Relaxed structures from a DFT study of the bcc Mo(110) / 12.5 B atoms per nm² / bcc Mo(110) junction

They can include metastable forms and reference structures, such as a clean host or a free molecule. Learned potentials proposed many of the starting structures, and made any amorphous part.

One of the parted halves (B3Mo48), relaxed in r2SCAN with the first 16 atoms held:
51
Lattice="7.7178 0 0 2.5726 7.2764 0 0 0 35" pbc="T T F"
Mo 5.694 0.13 25.18
Mo 3.121 1.04 25.18
Mo 8.266 1.949 25.18
Mo 5.694 2.859 25.18
Mo 3.121 3.769 25.18
Mo 8.266 4.678 25.18
Mo 5.694 5.588 25.18
Mo 3.121 6.497 25.18
Mo 1.835 0.13 27.408
Mo 6.98 1.04 27.408
Mo 4.407 1.949 27.408
Mo 1.835 2.859 27.408
Mo 6.98 3.769 27.408
Mo 4.407 4.678 27.408
Mo 9.553 5.588 27.408
Mo 6.98 6.497 27.408
B 2.382 4.812 14.839
B 1.65 3.283 14.981
B 4.068 4.993 14.983
Mo 8.308 4.78 16.211
Mo 3.007 6.489 16.211
Mo 3.058 0.998 16.262
Mo 8.26 1.996 16.301
Mo 5.75 2.902 16.26
Mo 5.654 5.61 16.3
Mo 5.613 0.245 16.371
Mo 3.238 3.603 16.483
Mo 1.841 0.139 18.463
Mo 6.97 1.029 18.481
Mo 4.418 1.934 18.516
Mo 1.799 2.843 18.521
Mo 6.97 3.766 18.462
Mo 4.433 4.707 18.521
Mo 9.554 5.586 18.47
Mo 6.992 6.503 18.482
Mo 5.695 0.127 20.71
Mo 3.119 1.037 20.722
Mo 8.259 1.945 20.718
Mo 5.699 2.861 20.72
Mo 3.121 3.767 20.732
Mo 8.267 4.679 20.723
Mo 5.698 5.591 20.717
Mo 3.121 6.498 20.722
Mo 9.551 5.591 22.944
Mo 1.832 0.128 22.952
Mo 6.979 1.042 22.955
Mo 4.41 1.948 22.954
Mo 1.836 2.858 22.953
Mo 6.983 3.771 22.953
Mo 4.408 4.674 22.953
Mo 6.977 6.498 22.955

One of the parted halves (B3Mo32), relaxed in r2SCAN with the first 16 atoms held:
35
Lattice="7.7178 0 0 2.5726 7.2764 0 0 0 35" pbc="T T F"
Mo 3.859 0 6.5
Mo 1.286 0.91 6.5
Mo 6.431 1.819 6.5
Mo 3.859 2.729 6.5
Mo 1.286 3.638 6.5
Mo 6.431 4.548 6.5
Mo 3.859 5.457 6.5
Mo 9.004 6.367 6.5
Mo 0 0 8.728
Mo 5.145 0.91 8.728
Mo 2.573 1.819 8.728
Mo 7.718 2.729 8.728
Mo 5.145 3.638 8.728
Mo 2.573 4.548 8.728
Mo 7.718 5.457 8.728
Mo 5.145 6.367 8.728
Mo 6.454 1.845 10.924
Mo 9.015 6.353 10.928
Mo 6.398 7.262 10.927
Mo 1.282 0.911 10.98
Mo 3.861 2.729 10.985
Mo 1.296 3.645 10.961
Mo 6.435 4.555 10.979
Mo 3.846 5.449 10.963
Mo 5.262 0.742 12.975
Mo 7.675 2.749 13.14
Mo 2.485 4.672 13.074
Mo 5.14 6.414 13.141
Mo 0.058 0.051 13.191
Mo 2.607 1.936 13.248
Mo 5.023 3.641 13.249
Mo 7.65 5.416 13.189
B 3.666 0.43 14.466
B 6.091 2.14 14.465
B 4.409 1.95 14.615

One of the parted halves (B4Mo48), relaxed in r2SCAN with the first 16 atoms held:
52
Lattice="7.7178 0 0 2.5726 7.2764 0 0 0 35" pbc="T T F"
Mo 5.694 0.13 25.18
Mo 3.121 1.04 25.18
Mo 8.266 1.949 25.18
Mo 5.694 2.859 25.18
Mo 3.121 3.769 25.18
Mo 8.266 4.678 25.18
Mo 5.694 5.588 25.18
Mo 3.121 6.497 25.18
Mo 1.835 0.13 27.408
Mo 6.98 1.04 27.408
Mo 4.407 1.949 27.408
Mo 1.835 2.859 27.408
Mo 6.98 3.769 27.408
Mo 4.407 4.678 27.408
Mo 9.553 5.588 27.408
Mo 6.98 6.497 27.408
B 7.453 0.389 14.841
B 9.068 6.253 14.839
B 1.41 0.466 14.942
B 7.392 6.176 14.947
Mo 3.067 0.998 16.226
Mo 5.743 5.615 16.234
Mo 5.704 0.362 16.349
Mo 8.216 1.955 16.267
Mo 5.656 2.982 16.319
Mo 3.165 3.641 16.327
Mo 8.316 4.685 16.263
Mo 3.106 6.271 16.342
Mo 1.844 0.138 18.472
Mo 7.011 1.046 18.515
Mo 4.423 1.951 18.507
Mo 1.854 2.86 18.465
Mo 6.96 3.768 18.467
Mo 4.391 4.674 18.506
Mo 9.521 5.582 18.514
Mo 6.968 6.489 18.475
Mo 5.696 0.134 20.735
Mo 3.12 1.038 20.713
Mo 8.268 1.95 20.716
Mo 5.69 2.859 20.717
Mo 3.125 3.769 20.717
Mo 8.264 4.677 20.716
Mo 5.694 5.589 20.713
Mo 3.118 6.493 20.735
Mo 1.836 0.129 22.952
Mo 6.976 1.041 22.95
Mo 4.405 1.952 22.955
Mo 1.833 2.855 22.953
Mo 6.981 3.772 22.953
Mo 4.409 4.675 22.955
Mo 9.556 5.586 22.95
Mo 6.978 6.498 22.952
